Relaxed structures from a DFT study of these cases:
- rutile TiO2 with 2 Al for Ti and 1 O vacancy in 16 formula units; one quasi-random cell, stress-free
- anatase TiO2 with 2 Al for Ti and 1 O vacancy in 16 formula units; one quasi-random cell, stress-free
- α-PbO2-type TiO2 with 2 Al for Ti and 1 O vacancy in 16 formula units; one quasi-random cell, stress-free
- brookite TiO2 with 2 Al for Ti and 1 O vacancy in 16 formula units; one quasi-random cell, stress-free
- corundum Al2O3; stress-free

They can include metastable forms, forms that only their symmetry keeps from distorting, and reference structures, such as a clean host or a free molecule. Many lattices were held, and may come from another functional. Learned potentials proposed many of the starting structures, and made any amorphous part.

A crystal, started in the rutile structure (Al2Ti14O31), loosely relaxed in PBEsol with the lattice free:
{"group": "Cm", "cell": {"a": 11.749, "b": 12.812, "c": 8.783, "beta": 131.91}, "sites": [["Al", "2a", 0.2496, 0, 0.5023], ["Al", "2a", 0.3703, 0, 0.989], ["O", "2a", 0.0843, 0.5, 0.1766], ["O", "2a", 0.0983, 0, 0.1975], ["O", "2a", 0.1589, 0, 0.8212], ["O", "2a", 0.1641, 0.5, 0.8194], ["O", "2a", 0.3406, 0.5, 0.2103], ["O", "2a", 0.3674, 0, 0.2096], ["O", "2a", 0.3919, 0, 0.795], ["O", "4b", 0.0968, 0.2496, 0.6958], ["O", "4b", 0.121, 0.1475, 0.9973], ["O", "4b", 0.1215, 0.3471, 0.9959], ["O", "4b", 0.1228, 0.0956, 0.4973], ["O", "4b", 0.1349, 0.4034, 0.5124], ["O", "4b", 0.151, 0.2501, 0.3036], ["O", "4b", 0.3458, 0.2476, 0.6953], ["O", "4b", 0.3728, 0.1509, 0.9982], ["O", "4b", 0.374, 0.351, 0.9996], ["O", "4b", 0.3743, 0.0954, 0.5017], ["O", "4b", 0.3764, 0.4034, 0.5144], ["O", "4b", 0.4001, 0.2494, 0.3037], ["Ti", "2a", 0.0114, 0, 0.5387], ["Ti", "2a", 0.02, 0.5, 0.5241], ["Ti", "2a", 0.0998, 0.5, 0.9663], ["Ti", "2a", 0.1684, 0, 0.056], ["Ti", "2a", 0.2246, 0.5, 0.4486], ["Ti", "2a", 0.3869, 0.5, 0.0599], ["Ti", "4b", 0.1194, 0.2413, 0.4917], ["Ti", "4b", 0.2424, 0.2471, 0.988], ["Ti", "4b", 0.3695, 0.2418, 0.4928], ["Ti", "4b", 0.4901, 0.2485, 0.9876]]}

A crystal, started in the rutile structure (Al2Ti14O31), loosely relaxed in PBEsol with the lattice free:
{"group": "Cm", "cell": {"a": 11.74, "b": 12.814, "c": 8.783, "beta": 131.91}, "sites": [["Al", "2a", 0.2257, 0, 0.4519], ["Al", "2a", 0.3768, 0.5, 0.9977], ["O", "2a", 0.0886, 0, 0.1809], ["O", "2a", 0.0923, 0.5, 0.1839], ["O", "2a", 0.1615, 0.5, 0.8192], ["O", "2a", 0.1621, 0, 0.817], ["O", "2a", 0.3426, 0, 0.2087], ["O", "2a", 0.367, 0.5, 0.2082], ["O", "2a", 0.3951, 0.5, 0.7989], ["O", "4b", 0.0974, 0.2507, 0.6939], ["O", "4b", 0.1211, 0.3521, 0.9942], ["O", "4b", 0.1214, 0.4032, 0.4971], ["O", "4b", 0.1231, 0.1532, 0.9951], ["O", "4b", 0.1375, 0.0955, 0.5093], ["O", "4b", 0.1516, 0.2497, 0.3022], ["O", "4b", 0.3468, 0.2531, 0.6939], ["O", "4b", 0.3726, 0.0951, 0.5108], ["O", "4b", 0.374, 0.1494, 0.9964], ["O", "4b", 0.374, 0.3491, 0.9976], ["O", "4b", 0.3774, 0.4031, 0.4994], ["O", "4b", 0.4007, 0.2503, 0.302], ["Ti", "2a", 0.0137, 0, 0.5258], ["Ti", "2a", 0.015, 0.5, 0.5359], ["Ti", "2a", 0.1089, 0, 0.9882], ["Ti", "2a", 0.1671, 0.5, 0.048], ["Ti", "2a", 0.2491, 0.5, 0.5036], ["Ti", "2a", 0.3804, 0, 0.0472], ["Ti", "4b", 0.121, 0.2436, 0.4929], ["Ti", "4b", 0.2444, 0.2532, 0.9898], ["Ti", "4b", 0.3705, 0.2445, 0.4934], ["Ti", "4b", 0.4918, 0.2518, 0.9888]]}

A crystal, started in the rutile structure (Al2Ti14O31), loosely relaxed in PBEsol with the lattice free:
{"group": "Cm", "cell": {"a": 11.748, "b": 12.821, "c": 8.761, "beta": 131.88}, "sites": [["Al", "2a", 0.2737, 0, 0.5477], ["Al", "2a", 0.3428, 0.5, 0.9622], ["O", "2a", 0.1064, 0.5, 0.2062], ["O", "2a", 0.1381, 0.5, 0.7935], ["O", "2a", 0.16, 0, 0.7961], ["O", "2a", 0.3406, 0, 0.1881], ["O", "2a", 0.3497, 0.5, 0.1846], ["O", "2a", 0.4093, 0.5, 0.8235], ["O", "2a", 0.4105, 0, 0.8208], ["O", "4b", 0.1007, 0.2508, 0.7006], ["O", "4b", 0.1258, 0.4031, 0.5034], ["O", "4b", 0.1282, 0.3469, 0.0062], ["O", "4b", 0.1288, 0.1488, 0.0065], ["O", "4b", 0.1302, 0.0953, 0.4937], ["O", "4b", 0.1548, 0.2523, 0.3081], ["O", "4b", 0.3507, 0.2502, 0.7005], ["O", "4b", 0.3633, 0.0953, 0.4928], ["O", "4b", 0.3788, 0.3545, 0.0047], ["O", "4b", 0.38, 0.1542, 0.0081], ["O", "4b", 0.3807, 0.4034, 0.5061], ["O", "4b", 0.4053, 0.2509, 0.3088], ["Ti", "2a", 0.1235, 0, 0.9593], ["Ti", "2a", 0.1267, 0.5, 0.0027], ["Ti", "2a", 0.2627, 0.5, 0.5209], ["Ti", "2a", 0.3956, 0, 0.0264], ["Ti", "2a", 0.4873, 0.5, 0.4701], ["Ti", "2a", 0.4985, 0, 0.495], ["Ti", "4b", 0.1251, 0.2437, 0.4976], ["Ti", "4b", 0.2512, 0.2536, 0.9964], ["Ti", "4b", 0.374, 0.2428, 0.4974], ["Ti", "4b", 0.4996, 0.2547, 0.9972]]}

A crystal, started in the rutile structure (Al2Ti14O31), loosely relaxed in PBEsol with the lattice free:
{"group": "Cm", "cell": {"a": 11.757, "b": 12.835, "c": 8.77, "beta": 132.09}, "sites": [["Al", "2a", 0.263, 0, 0.5248], ["Al", "2a", 0.3646, 0, 0.9856], ["O", "2a", 0.0876, 0.5, 0.2051], ["O", "2a", 0.1186, 0, 0.2167], ["O", "2a", 0.1506, 0, 0.7978], ["O", "2a", 0.3369, 0.5, 0.1834], ["O", "2a", 0.3408, 0, 0.178], ["O", "2a", 0.4026, 0.5, 0.8207], ["O", "2a", 0.4036, 0, 0.8122], ["O", "4b", 0.0967, 0.2471, 0.6964], ["O", "4b", 0.1218, 0.1519, 0.9975], ["O", "4b", 0.1233, 0.3506, 0.9977], ["O", "4b", 0.1236, 0.4036, 0.5128], ["O", "4b", 0.1245, 0.0956, 0.496], ["O", "4b", 0.1512, 0.25, 0.3045], ["O", "4b", 0.3457, 0.2498, 0.6966], ["O", "4b", 0.3718, 0.4032, 0.5021], ["O", "4b", 0.3725, 0.1511, 0.9991], ["O", "4b", 0.373, 0.3508, 0.001], ["O", "4b", 0.3841, 0.0956, 0.5172], ["O", "4b", 0.3998, 0.2492, 0.3049], ["Ti", "2a", 0.1156, 0, 0.9743], ["Ti", "2a", 0.1167, 0.5, 0.0328], ["Ti", "2a", 0.25, 0.5, 0.5212], ["Ti", "2a", 0.4188, 0.5, 0.0585], ["Ti", "2a", 0.4724, 0, 0.4509], ["Ti", "2a", 0.4896, 0.5, 0.496], ["Ti", "4b", 0.1217, 0.2407, 0.4969], ["Ti", "4b", 0.2461, 0.2486, 0.9945], ["Ti", "4b", 0.3728, 0.2439, 0.4987], ["Ti", "4b", 0.4943, 0.247, 0.9952]]}

A crystal, started in the rutile structure (Al2Ti14O31), relaxed in PBEsol with the lattice free:
{"group": "Cm", "cell": {"a": 11.758, "b": 12.821, "c": 8.769, "beta": 131.98}, "sites": [["Al", "2a", 0.2421, 0, 0.4925], ["Al", "2a", 0.3784, 0, 0.0102], ["O", "2a", 0.0918, 0.5, 0.1851], ["O", "2a", 0.0944, 0, 0.1969], ["O", "2a", 0.1616, 0.5, 0.8226], ["O", "2a", 0.1658, 0, 0.8285], ["O", "2a", 0.36, 0, 0.2083], ["O", "2a", 0.3832, 0, 0.7921], ["O", "2a", 0.4138, 0.5, 0.8039], ["O", "4b", 0.1008, 0.2496, 0.7029], ["O", "4b", 0.1181, 0.0957, 0.4923], ["O", "4b", 0.1304, 0.352, 0.0091], ["O", "4b", 0.1304, 0.1527, 0.0111], ["O", "4b", 0.1312, 0.403, 0.5091], ["O", "4b", 0.155, 0.2507, 0.3108], ["O", "4b", 0.3511, 0.2493, 0.7031], ["O", "4b", 0.3737, 0.0953, 0.5064], ["O", "4b", 0.3763, 0.4036, 0.4928], ["O", "4b", 0.3783, 0.1505, 0.0071], ["O", "4b", 0.3787, 0.3501, 0.0094], ["O", "4b", 0.4057, 0.247, 0.3113], ["Ti", "2a", 0.0107, 0.5, 0.5079], ["Ti", "2a", 0.0274, 0, 0.5567], ["Ti", "2a", 0.0834, 0.5, 0.9535], ["Ti", "2a", 0.15, 0, 0.042], ["Ti", "2a", 0.2417, 0.5, 0.4696], ["Ti", "2a", 0.376, 0.5, 0.9647], ["Ti", "4b", 0.0079, 0.2532, 0.0147], ["Ti", "4b", 0.1301, 0.244, 0.5112], ["Ti", "4b", 0.2601, 0.248, 0.015], ["Ti", "4b", 0.3803, 0.2413, 0.5112]]}

A crystal, started in the rutile structure (Al2Ti14O31), relaxed in r2SCAN+rVV10 with the lattice free:
{"group": "Cm", "cell": {"a": 11.791, "b": 12.797, "c": 8.766, "beta": 132.15}, "sites": [["Al", "2a", 0.2427, 0, 0.4934], ["Al", "2a", 0.3784, 0, 0.0104], ["O", "2a", 0.0909, 0.5, 0.1857], ["O", "2a", 0.0965, 0, 0.1989], ["O", "2a", 0.1621, 0.5, 0.8233], ["O", "2a", 0.1665, 0, 0.8283], ["O", "2a", 0.3602, 0, 0.2084], ["O", "2a", 0.3836, 0, 0.7927], ["O", "2a", 0.4134, 0.5, 0.8045], ["O", "4b", 0.1013, 0.2494, 0.7038], ["O", "4b", 0.1188, 0.0957, 0.4924], ["O", "4b", 0.1307, 0.1526, 0.0114], ["O", "4b", 0.1312, 0.3521, 0.0103], ["O", "4b", 0.1318, 0.403, 0.5103], ["O", "4b", 0.1555, 0.2509, 0.3114], ["O", "4b", 0.352, 0.2495, 0.7044], ["O", "4b", 0.3741, 0.0953, 0.5075], ["O", "4b", 0.3764, 0.4035, 0.4924], ["O", "4b", 0.3784, 0.1501, 0.0071], ["O", "4b", 0.3797, 0.3501, 0.0111], ["O", "4b", 0.406, 0.2464, 0.3117], ["Ti", "2a", 0.0095, 0.5, 0.5079], ["Ti", "2a", 0.0279, 0, 0.556], ["Ti", "2a", 0.0839, 0.5, 0.9546], ["Ti", "2a", 0.1498, 0, 0.0416], ["Ti", "2a", 0.2417, 0.5, 0.4707], ["Ti", "2a", 0.3766, 0.5, 0.9666], ["Ti", "4b", 0.0052, 0.2534, 0.011], ["Ti", "4b", 0.1284, 0.2446, 0.5079], ["Ti", "4b", 0.2575, 0.2477, 0.0112], ["Ti", "4b", 0.3792, 0.242, 0.5094]]}

A crystal, started in the rutile structure (Al2Ti14O31), relaxed in LDA with the lattice free:
{"group": "Cm", "cell": {"a": 11.679, "b": 12.707, "c": 8.693, "beta": 132.08}, "sites": [["Al", "2a", 0.2424, 0, 0.4934], ["Al", "2a", 0.3787, 0, 0.0107], ["O", "2a", 0.0925, 0.5, 0.1863], ["O", "2a", 0.0944, 0, 0.1979], ["O", "2a", 0.1621, 0.5, 0.8233], ["O", "2a", 0.1658, 0, 0.8288], ["O", "2a", 0.3613, 0, 0.2098], ["O", "2a", 0.3829, 0, 0.7919], ["O", "2a", 0.4146, 0.5, 0.8036], ["O", "4b", 0.1015, 0.2495, 0.7044], ["O", "4b", 0.1181, 0.096, 0.4924], ["O", "4b", 0.1309, 0.1524, 0.012], ["O", "4b", 0.1313, 0.3521, 0.0102], ["O", "4b", 0.1324, 0.4028, 0.5109], ["O", "4b", 0.1554, 0.2507, 0.3112], ["O", "4b", 0.3522, 0.2494, 0.7046], ["O", "4b", 0.3742, 0.0954, 0.507], ["O", "4b", 0.3765, 0.4031, 0.4929], ["O", "4b", 0.3787, 0.1502, 0.0075], ["O", "4b", 0.3792, 0.3502, 0.0098], ["O", "4b", 0.4061, 0.2467, 0.3117], ["Ti", "2a", 0.0095, 0.5, 0.5093], ["Ti", "2a", 0.0271, 0, 0.5557], ["Ti", "2a", 0.0841, 0.5, 0.9552], ["Ti", "2a", 0.1506, 0, 0.0426], ["Ti", "2a", 0.2419, 0.5, 0.4725], ["Ti", "2a", 0.3764, 0.5, 0.9653], ["Ti", "4b", 0.0049, 0.2532, 0.0101], ["Ti", "4b", 0.1285, 0.2448, 0.5077], ["Ti", "4b", 0.2571, 0.248, 0.0104], ["Ti", "4b", 0.3791, 0.2427, 0.5086]]}

A crystal, started in the columbite structure (2 Al, 31 O and 14 Ti atoms), loosely relaxed in PBEsol with the lattice free:
47
Lattice="4.55 5.4954 0.0249 4.4879 -5.444 0.0128 -0.0407 -0.0108 -9.758" pbc="T T T"
O 3.187 -3.373 -9.362
O 3.412 -0.63 -9.335
O 7.906 -0.607 -9.349
O 3.294 2.105 -9.256
Ti 4.431 -4.48 -8.51
Ti 2.177 -1.743 -8.533
Ti 6.776 -1.748 -8.385
Ti 4.555 0.839 -8.444
O 5.662 -3.336 -7.66
O 0.935 -0.658 -7.73
O 5.684 2.108 -7.695
O 5.478 -0.633 -7.63
O 3.21 -2.075 -6.912
O 3.418 0.666 -6.862
O 7.932 0.667 -6.897
O 3.246 3.397 -6.865
Al 4.493 4.608 -6.158
Ti 6.667 1.833 -6.077
Ti 4.41 -0.988 -5.982
Ti 2.196 1.79 -6.041
O 0.934 0.612 -5.302
O 5.663 3.422 -5.265
O 5.458 0.673 -5.225
O 5.633 -2.075 -5.129
O 7.901 -0.64 -4.564
O 3.174 -3.364 -4.48
O 3.371 -0.612 -4.444
O 3.088 2.098 -4.316
Ti 4.205 -4.778 -3.823
Ti 2.108 -1.805 -3.716
Al 6.776 -1.726 -3.696
Ti 4.444 0.955 -3.602
O 0.959 -0.569 -2.853
O 5.5 -0.69 -2.828
O 5.663 2.13 -2.796
O 3.247 -2.088 -2.058
O 7.971 0.719 -2.053
O 3.169 3.391 -2.065
O 3.433 0.671 -1.988
Ti 4.496 -0.969 -1.257
Ti 6.728 1.868 -1.173
Ti 4.431 4.529 -1.225
Ti 2.367 1.824 -0.951
O 5.709 -2.111 -0.398
O 1.002 0.669 -0.408
O 5.536 0.672 -0.357
O 5.708 3.436 -0.395

A crystal, started in the columbite structure (2 Al, 31 O and 14 Ti atoms), loosely relaxed in PBEsol with the lattice free:
47
Lattice="4.4817 5.4319 0.0068 4.5698 -5.5048 0.0294 -0.0391 0.0202 -9.7529" pbc="T T T"
O 7.995 -0.698 -9.37
O 3.246 2.076 -9.374
O 3.291 -3.384 -9.323
O 3.457 -0.657 -9.295
Ti 4.61 -4.522 -8.638
Ti 2.167 -1.73 -8.484
Ti 4.368 0.922 -8.489
Ti 6.819 -1.834 -8.442
O 5.753 -3.423 -7.674
O 5.522 -0.7 -7.654
O 0.936 -0.646 -7.675
O 5.664 2.074 -7.637
O 7.929 0.584 -7.016
O 3.431 0.625 -6.88
O 3.255 3.383 -6.911
O 3.151 -2.079 -6.787
Ti 6.81 1.67 -6.191
Al 4.237 4.772 -6.194
Ti 2.241 1.791 -6.053
Ti 4.559 -1.006 -6.036
O 0.967 0.567 -5.349
O 5.515 0.658 -5.258
O 5.754 -2.116 -5.219
O 3.215 -3.348 -4.487
O 8.026 -0.724 -4.507
O 3.297 2.095 -4.476
O 3.47 -0.664 -4.437
Ti 4.474 -4.608 -3.695
Al 6.82 -1.898 -3.672
Ti 4.522 0.919 -3.631
Ti 2.44 -1.806 -3.398
O 5.78 -3.441 -2.873
O 1.054 -0.669 -2.867
O 5.602 -0.693 -2.811
O 5.763 2.087 -2.818
O 3.249 3.369 -2.105
O 3.507 0.613 -2.021
O 8.01 0.576 -2.035
O 3.381 -2.122 -1.932
Ti 2.255 1.806 -1.334
Ti 4.487 4.421 -1.258
Ti 4.734 -0.924 -1.192
Ti 6.811 1.705 -1.136
O 5.791 -2.156 -0.362
O 1.057 0.62 -0.449
O 5.726 3.314 -0.374
O 5.577 0.596 -0.322

A crystal, started in the columbite structure (2 Al, 31 O and 14 Ti atoms), loosely relaxed in PBEsol with the lattice free:
47
Lattice="4.4786 5.429 -0.0089 4.5791 -5.5121 -0.0275 0.0395 -0.0168 -9.7543" pbc="T T T"
O 3.364 -3.426 -9.359
O 8.064 -0.721 -9.424
O 3.326 2.057 -9.407
O 3.469 -0.686 -9.274
Ti 4.532 -4.599 -8.592
Ti 6.88 -1.845 -8.518
Ti 4.526 0.941 -8.531
Ti 2.169 -1.841 -8.409
O 5.81 -3.434 -7.792
O 1.027 -0.684 -7.657
O 5.608 -0.698 -7.727
O 5.771 2.019 -7.68
O 3.36 -2.131 -6.892
O 3.529 0.591 -6.931
O 8.046 0.551 -6.94
O 3.298 3.349 -6.949
Ti 2.241 1.728 -6.235
Ti 4.673 -1.038 -6.078
Ti 6.867 1.707 -6.062
Al 4.486 4.556 -6.07
O 5.873 -2.138 -5.273
O 1.061 0.617 -5.297
O 5.76 3.347 -5.266
O 5.623 0.558 -5.218
O 3.356 2.045 -4.607
O 3.365 -3.396 -4.468
O 8.082 -0.744 -4.517
O 3.664 -0.716 -4.377
Al 7.066 -2.112 -3.846
Ti 4.558 -4.649 -3.72
Ti 2.243 -1.824 -3.716
Ti 4.441 0.958 -3.742
O 5.861 -3.372 -2.949
O 1.098 -0.642 -2.805
O 5.767 1.979 -2.846
O 3.577 0.57 -2.07
O 8.001 0.561 -2.095
O 3.269 3.394 -2.147
O 3.327 -2.12 -2.009
Ti 2.207 1.807 -1.28
Ti 4.504 4.447 -1.251
Ti 6.805 1.723 -1.25
Ti 4.376 -0.999 -0.991
O 5.78 -2.125 -0.486
O 5.533 0.565 -0.423
O 1.029 0.661 -0.416
O 5.703 3.321 -0.374

A crystal, started in the columbite structure (2 Al, 31 O and 14 Ti atoms), relaxed in PBEsol with the lattice free:
47
Lattice="4.5719 5.5069 -0.0339 4.4731 -5.425 -0.0135 0.051 0.0182 -9.7571" pbc="T T T"
O 3.316 -3.323 -9.414
O 3.542 -0.57 -9.401
O 8.039 -0.527 -9.415
O 3.391 2.17 -9.317
Ti 2.348 -1.724 -8.612
Ti 4.554 -4.408 -8.546
Ti 6.909 -1.665 -8.467
Ti 4.65 0.964 -8.54
O 1.128 -0.584 -7.821
O 5.824 2.168 -7.783
O 5.775 -3.267 -7.688
O 5.591 -0.559 -7.705
O 3.34 -2.049 -6.959
O 3.538 0.728 -6.906
O 8.087 0.682 -6.948
O 3.395 3.485 -6.857
Al 4.777 4.653 -6.356
Ti 6.797 1.848 -6.156
Ti 4.534 -0.918 -6.089
Ti 2.334 1.845 -6.073
O 5.782 3.462 -5.385
O 0.977 0.605 -5.278
O 5.61 0.702 -5.282
O 5.767 -1.986 -5.2
O 3.249 -3.381 -4.507
O 3.459 -0.585 -4.519
O 3.283 2.202 -4.418
Ti 2.197 -1.763 -3.757
Ti 4.549 0.966 -3.661
Ti 4.578 -4.387 -3.623
Al 6.576 -1.99 -3.551
O 0.883 -0.648 -2.966
O 5.555 -0.605 -2.873
O 5.749 2.171 -2.9
O 5.67 -3.311 -2.742
O 7.983 0.719 -2.17
O 3.251 -2.031 -2.099
O 3.493 0.706 -2.054
O 3.264 3.439 -2.093
Ti 4.541 -0.937 -1.294
Ti 6.759 1.877 -1.293
Ti 4.459 4.548 -1.294
Ti 2.315 1.799 -1.076
O 5.77 3.457 -0.488
O 5.746 -2.023 -0.381
O 1.025 0.67 -0.407
O 5.57 0.72 -0.427

A crystal, started in the columbite structure (2 Al, 31 O and 14 Ti atoms), loosely relaxed in r2SCAN+rVV10 with the lattice free:
47
Lattice="4.5624 5.5027 -0.0352 4.4713 -5.4271 -0.0141 0.053 0.0188 -9.7641" pbc="T T T"
O 3.321 -3.319 -9.419
O 3.536 -0.568 -9.408
O 8.029 -0.528 -9.425
O 3.39 2.171 -9.332
Ti 4.554 -4.413 -8.552
Ti 2.342 -1.721 -8.616
Ti 4.641 0.963 -8.553
Ti 6.898 -1.667 -8.477
O 1.127 -0.583 -7.812
O 5.814 2.166 -7.789
O 5.771 -3.268 -7.693
O 5.59 -0.559 -7.709
O 3.34 -2.055 -6.963
O 8.075 0.67 -6.953
O 3.533 0.722 -6.913
O 3.397 3.482 -6.863
Al 4.768 4.652 -6.357
Ti 6.793 1.842 -6.166
Ti 4.535 -0.923 -6.092
Ti 2.342 1.852 -6.079
O 5.762 3.459 -5.388
O 0.974 0.6 -5.281
O 5.608 0.695 -5.285
O 5.763 -1.993 -5.197
O 3.249 -3.375 -4.513
O 3.454 -0.583 -4.525
O 3.28 2.207 -4.419
Ti 2.191 -1.761 -3.765
Ti 4.545 0.965 -3.665
Ti 4.575 -4.388 -3.634
Al 6.571 -1.992 -3.555
O 0.887 -0.645 -2.962
O 5.556 -0.612 -2.876
O 5.736 2.17 -2.898
O 5.667 -3.309 -2.754
O 7.969 0.709 -2.177
O 3.252 -2.039 -2.101
O 3.484 0.695 -2.06
O 3.257 3.432 -2.1
Ti 4.538 -0.942 -1.297
Ti 6.756 1.871 -1.295
Ti 4.451 4.542 -1.298
Ti 2.311 1.796 -1.087
O 5.755 3.448 -0.485
O 5.736 -2.033 -0.379
O 1.027 0.666 -0.407
O 5.566 0.711 -0.429

A crystal, started in the columbite structure (2 Al, 31 O and 14 Ti atoms), loosely relaxed in LDA with the lattice free:
47
Lattice="4.5278 5.4469 -0.0311 4.445 -5.3785 -0.0121 0.0466 0.0169 -9.6868" pbc="T T T"
O 3.292 -3.295 -9.35
O 3.512 -0.568 -9.331
O 7.972 -0.528 -9.343
O 3.359 2.148 -9.246
Ti 4.517 -4.378 -8.487
Ti 2.322 -1.721 -8.546
Ti 4.597 0.94 -8.478
Ti 6.846 -1.663 -8.403
O 1.114 -0.58 -7.765
O 5.772 2.142 -7.73
O 5.732 -3.242 -7.631
O 5.544 -0.561 -7.644
O 3.313 -2.041 -6.907
O 3.504 0.709 -6.856
O 8.018 0.661 -6.896
O 3.359 3.439 -6.798
Al 4.726 4.6 -6.304
Ti 6.741 1.827 -6.116
Ti 4.499 -0.912 -6.041
Ti 2.31 1.83 -6.027
O 5.729 3.417 -5.347
O 5.719 -1.98 -5.156
O 0.964 0.597 -5.243
O 5.558 0.683 -5.246
O 3.224 -3.352 -4.474
O 3.431 -0.58 -4.482
O 3.256 2.184 -4.381
Ti 2.177 -1.758 -3.725
Ti 4.545 -4.35 -3.598
Ti 4.507 0.945 -3.64
Al 6.533 -1.974 -3.522
O 0.877 -0.642 -2.944
O 5.517 -0.602 -2.851
O 5.7 2.145 -2.879
O 5.628 -3.283 -2.714
O 7.916 0.697 -2.156
O 3.228 -2.018 -2.083
O 3.232 3.395 -2.068
O 3.466 0.689 -2.037
Ti 4.511 -0.927 -1.279
Ti 6.705 1.852 -1.285
Ti 4.426 4.505 -1.278
Ti 2.3 1.784 -1.073
O 5.719 3.413 -0.482
O 5.704 -2.012 -0.368
O 1.013 0.657 -0.41
O 5.523 0.7 -0.424

A crystal, started in the brookite structure (2 Al, 31 O and 14 Ti atoms), relaxed in PBEsol with the lattice free:
47
Lattice="0.0501 5.4621 5.1273 0.024 5.4206 -5.0831 -9.1529 -0.0624 -0.0234" pbc="T T T"
O -9.039 5.818 -4.501
Ti -1.283 4.8 -4.277
O -4.507 6.204 -3.458
Ti -5.761 4.867 -3.264
O -2.467 7.425 -2.75
O -2.108 4.78 -2.647
O -6.679 3.266 -2.363
O -7.068 5.984 -2.378
Al -1.291 8.506 -1.972
Ti -1.118 3.135 -1.768
Ti -3.415 5.953 -1.803
O -9.015 1.78 -1.572
O -4.675 4.604 -1.585
O -9.052 7.277 -1.585
O -4.503 1.888 -0.948
O -0.063 4.577 -0.872
O -4.407 7.346 -0.899
Ti -5.736 3.262 -0.682
Ti -8.029 5.945 -0.699
Al -7.756 0.702 -0.632
Ti -5.684 8.698 -0.622
O -2.532 0.535 -0.17
O -1.886 8.766 -0.231
O -2.109 3.286 -0.142
O -2.424 6.015 -0.139
O -7.042 2.115 0.245
O -6.659 4.83 0.207
O -6.984 7.515 0.212
O -6.605 10.257 0.19
Ti -3.423 2.16 0.682
Ti -3.253 7.623 0.712
Ti -1.127 4.876 0.758
O -4.666 3.505 0.968
O -9.026 6.156 0.977
O -4.561 8.961 0.97
O -4.416 6.261 1.617
O -0.13 3.468 1.694
O -0.054 8.899 1.69
Ti -5.719 4.974 1.846
Ti -7.879 7.566 1.879
Ti -7.873 2.225 1.955
O -2.377 7.516 2.389
O -2.016 4.76 2.498
O -6.68 3.323 2.774
O -6.991 6 2.814
Ti -3.331 5.923 3.279
O -4.623 4.606 3.48

A crystal, started in the brookite structure (2 Al, 31 O and 14 Ti atoms), loosely relaxed in r2SCAN+rVV10 with the lattice free:
47
Lattice="0.0393 5.451 5.125 0.0223 5.4157 -5.0874 -9.1376 -0.0519 -0.0153" pbc="T T T"
O -9.006 5.889 -4.442
Ti -1.263 4.822 -4.269
O -4.507 6.207 -3.46
Ti -5.758 4.862 -3.272
O -2.108 4.773 -2.658
O -2.46 7.424 -2.745
O -6.666 3.267 -2.364
O -7.056 5.978 -2.371
Al -1.293 8.502 -1.966
Ti -1.115 3.132 -1.766
Ti -3.416 5.951 -1.801
O -9.01 1.768 -1.568
O -4.665 4.596 -1.593
O -9.054 7.27 -1.587
O -4.494 1.882 -0.94
O -0.064 4.562 -0.87
O -4.414 7.335 -0.899
Ti -5.728 3.26 -0.681
Ti -8.018 5.943 -0.699
Al -7.75 0.709 -0.624
Ti -5.702 8.685 -0.645
O -2.505 0.55 -0.168
O -1.881 8.771 -0.235
O -2.109 3.29 -0.144
O -2.424 6.017 -0.14
O -7.024 2.112 0.236
O -6.657 4.821 0.209
O -6.981 7.5 0.214
O -6.631 10.238 0.181
Ti -3.418 2.159 0.693
Ti -3.259 7.629 0.71
Ti -1.14 4.87 0.763
O -4.652 3.513 0.965
O -9.024 6.162 0.979
O -4.564 8.962 0.957
O -4.423 6.259 1.622
O -0.137 3.468 1.703
O -0.05 8.902 1.691
Ti -5.724 4.966 1.85
Ti -7.896 2.199 1.935
Ti -7.88 7.553 1.884
O -2.381 7.505 2.385
O -2.02 4.751 2.501
O -6.681 3.303 2.762
O -6.992 5.994 2.826
Ti -3.336 5.918 3.28
O -4.625 4.598 3.482

A crystal, started in the brookite structure (2 Al, 31 O and 14 Ti atoms), loosely relaxed in LDA with the lattice free:
47
Lattice="0.03 5.4013 5.0851 0.0215 5.3658 -5.0473 -9.0639 -0.0434 -0.0077" pbc="T T T"
O -8.92 5.889 -4.35
Ti -1.248 4.793 -4.211
O -4.47 6.146 -3.44
Ti -5.712 4.804 -3.244
O -2.448 7.359 -2.721
O -2.09 4.738 -2.622
O -6.609 3.23 -2.344
O -7.004 5.914 -2.344
Al -1.286 8.436 -1.94
Ti -3.398 5.915 -1.78
Ti -1.105 3.113 -1.747
O -4.632 4.562 -1.575
O -8.988 7.209 -1.559
O -8.939 1.754 -1.549
O -4.452 1.868 -0.938
O -0.068 4.519 -0.863
O -4.384 7.278 -0.892
Ti -5.682 3.239 -0.673
Ti -7.948 5.901 -0.686
Ti -5.674 8.617 -0.654
Al -7.688 0.712 -0.616
O -2.476 0.542 -0.162
O -1.873 8.697 -0.211
O -2.096 3.261 -0.14
O -2.41 5.965 -0.136
O -6.961 2.111 0.238
O -6.6 4.786 0.203
O -6.934 7.437 0.212
O -6.597 10.143 0.181
Ti -3.395 2.132 0.687
Ti -3.239 7.57 0.706
Ti -1.141 4.823 0.752
O -4.62 3.478 0.967
O -8.954 6.111 0.985
O -4.544 8.88 0.959
O -4.387 6.201 1.605
O -0.141 3.431 1.681
O -0.058 8.827 1.675
Ti -5.682 4.912 1.838
Ti -7.859 2.151 1.909
Ti -7.83 7.48 1.868
O -2.373 7.449 2.372
O -2.007 4.719 2.485
O -6.63 3.262 2.732
O -6.946 5.935 2.799
Ti -3.316 5.881 3.25
O -4.598 4.565 3.465
